Relaxed structures: In0.1875Ga0.8125N/In0.25Al0.6875Ga0.0625N on GaN(0001)

Each layer is strained to the substrate's lattice, and an alloy is one quasirandom cell.

A superlattice of the two layers (Al17Ga19In12N48), relaxed in r2SCAN:
96
Lattice="6.364 0 0 -3.182 5.5114 0 0 0 31.7205" pbc="T T T"
N 4.743 0.788 0.512
N 1.569 0.81 0.563
N -0.015 3.746 0.625
N 3.144 3.753 0.59
Ga -1.608 4.585 1.288
Ga 1.557 4.589 1.312
In -0.037 1.804 1.398
In 3.169 1.812 1.384
N -1.517 4.643 3.267
N 1.484 4.649 3.28
N 3.17 1.724 3.488
N -0.017 1.823 3.536
Ga -0.018 3.699 4.037
Ga 1.584 0.881 4.101
Ga 4.752 0.884 4.115
In 3.167 3.706 4.093
N -0.009 3.68 6.014
N 1.584 0.894 6.061
N 4.762 0.895 6.071
N 3.174 3.669 6.202
Ga -0.006 1.838 6.68
Ga 3.17 1.814 6.735
Ga -1.58 4.583 6.741
Ga 1.564 4.581 6.741
N 0 1.849 8.642
N 3.177 1.837 8.687
N -1.581 4.584 8.673
N 1.577 4.581 8.672
Ga 1.58 0.908 9.293
Ga 4.781 0.909 9.276
Ga -0.003 3.676 9.333
Ga 3.181 3.69 9.312
N 1.578 0.825 11.203
N 4.797 0.826 11.18
N 0.003 3.763 11.278
N 3.19 3.789 11.27
Ga 1.59 4.617 11.94
In 3.194 1.834 11.996
Ga -1.578 4.612 11.959
In -0.002 1.831 12.085
N -1.502 4.659 13.942
N 1.528 4.674 13.904
N 3.212 1.758 14.098
N 0.002 1.837 14.226
Ga 1.639 0.915 14.733
Ga 0.032 3.734 14.663
Ga 4.753 0.891 14.783
In 3.175 3.715 14.781
N 0.178 3.797 16.588
N 1.766 0.999 16.652
N 4.671 0.852 16.764
N 3.086 3.619 16.914
Al 3.204 1.832 17.448
In 0.035 1.875 17.382
Al 1.598 4.61 17.441
In -1.523 4.611 17.472
N 3.191 1.835 19.394
N 1.58 4.599 19.36
N 0.019 1.863 19.517
N -1.561 4.6 19.58
Al 4.798 0.913 19.996
Al 3.176 3.697 20.003
Al 1.591 0.93 20.057
Al 0.027 3.683 20.086
N 1.479 0.871 21.91
N 4.916 0.853 21.86
N 3.181 3.829 21.884
N 0.017 3.675 21.973
Al -1.584 4.617 22.529
Al 1.6 4.619 22.526
Al 0.007 1.827 22.563
In 3.211 1.842 22.56
N 1.484 4.645 24.389
N -1.482 4.667 24.432
N 0.028 1.849 24.5
N 3.167 1.729 24.633
Al 1.599 0.911 25.133
Al 0.016 3.7 25.06
Ga 4.771 0.891 25.2
In 3.168 3.714 25.23
N 0.147 3.751 26.937
N 1.709 0.977 27.001
N 4.653 0.829 27.176
N 3.054 3.595 27.342
Al 3.158 1.799 27.822
In 0.009 1.854 27.818
In -1.543 4.59 27.849
Al 1.556 4.575 27.83
N 1.537 4.562 29.75
N 3.145 1.802 29.765
N -0.021 1.83 29.956
N -1.609 4.564 29.96
Al 1.575 0.892 30.448
Al 4.73 0.874 30.384
Al 3.132 3.655 30.397
Al -0.013 3.672 30.478

A superlattice of the two layers (Al18Ga21In9N48), relaxed in r2SCAN:
96
Lattice="6.364 0 0 -3.182 5.5114 0 0 0 31.7205" pbc="T T T"
N -0.024 1.822 0.633
N -1.525 4.641 0.556
N 1.484 4.647 0.569
N 3.163 1.728 0.832
Ga -0.021 3.678 1.293
Ga 1.552 0.889 1.369
Ga 4.771 0.892 1.38
In 3.163 3.715 1.414
N -0.014 3.663 3.298
N 1.565 0.892 3.351
N 4.769 0.892 3.357
N 3.168 3.664 3.522
Ga -0.013 1.832 4.004
Ga 3.167 1.803 4.033
Ga -1.582 4.578 4.046
Ga 1.556 4.578 4.046
N -0.008 1.839 5.977
N 3.173 1.825 6.005
N -1.588 4.576 5.994
N 1.57 4.576 5.995
Ga 1.578 0.899 6.627
Ga 4.771 0.899 6.626
Ga 3.173 3.677 6.645
Ga -0.008 3.67 6.667
N 1.575 0.816 8.548
N 4.782 0.816 8.547
N -0.003 3.755 8.625
N 3.179 3.771 8.63
Ga -1.583 4.603 9.316
Ga 1.578 4.603 9.316
In -0.004 1.824 9.438
In 3.179 1.818 9.39
N -1.498 4.658 11.313
N 1.506 4.658 11.313
N 3.187 1.739 11.517
N 0.004 1.836 11.587
Ga 0.004 3.715 12.09
Ga 1.607 0.896 12.159
Ga 4.767 0.895 12.161
In 3.186 3.716 12.155
N 1.607 0.91 14.135
N 4.778 0.908 14.138
N 0.011 3.696 14.083
N 3.193 3.68 14.286
Ga 3.193 1.823 14.835
Ga 0.012 1.853 14.758
Ga -1.557 4.599 14.83
Ga 1.579 4.598 14.832
N 0.015 1.859 16.734
N 3.196 1.84 16.822
N -1.559 4.602 16.785
N 1.587 4.6 16.789
Al 4.815 0.924 17.348
Al 1.579 0.922 17.354
Al 0.011 3.675 17.384
Al 3.198 3.709 17.35
N 1.472 0.866 19.229
N 4.93 0.869 19.219
N 3.203 3.838 19.238
N 0.012 3.675 19.298
Al 0.016 1.835 19.923
In 3.205 1.844 19.901
Al -1.575 4.623 19.895
Al 1.608 4.623 19.865
N 1.493 4.646 21.749
N -1.473 4.675 21.809
N 0.042 1.858 21.876
N 3.174 1.739 21.992
Al 0.027 3.71 22.444
Al 1.612 0.92 22.52
Ga 4.776 0.897 22.567
In 3.175 3.72 22.617
N 0.157 3.764 24.334
N 1.724 0.986 24.399
N 4.662 0.839 24.567
N 3.068 3.606 24.75
Al 3.17 1.806 25.237
In 0.018 1.863 25.211
Al 1.565 4.589 25.239
In -1.527 4.603 25.271
N 3.156 1.808 27.21
N 1.543 4.579 27.181
N -0.012 1.843 27.354
N -1.59 4.581 27.399
Al 4.76 0.891 27.834
Al 3.142 3.672 27.828
Al 1.565 0.911 27.895
Al -0.002 3.666 27.923
N 4.875 0.836 29.717
N 3.148 3.802 29.73
N 1.452 0.854 29.759
N -0.01 3.659 29.822
Al -0.023 1.812 30.411
Al -1.614 4.597 30.374
Al 1.57 4.599 30.396
In 3.173 1.821 30.455
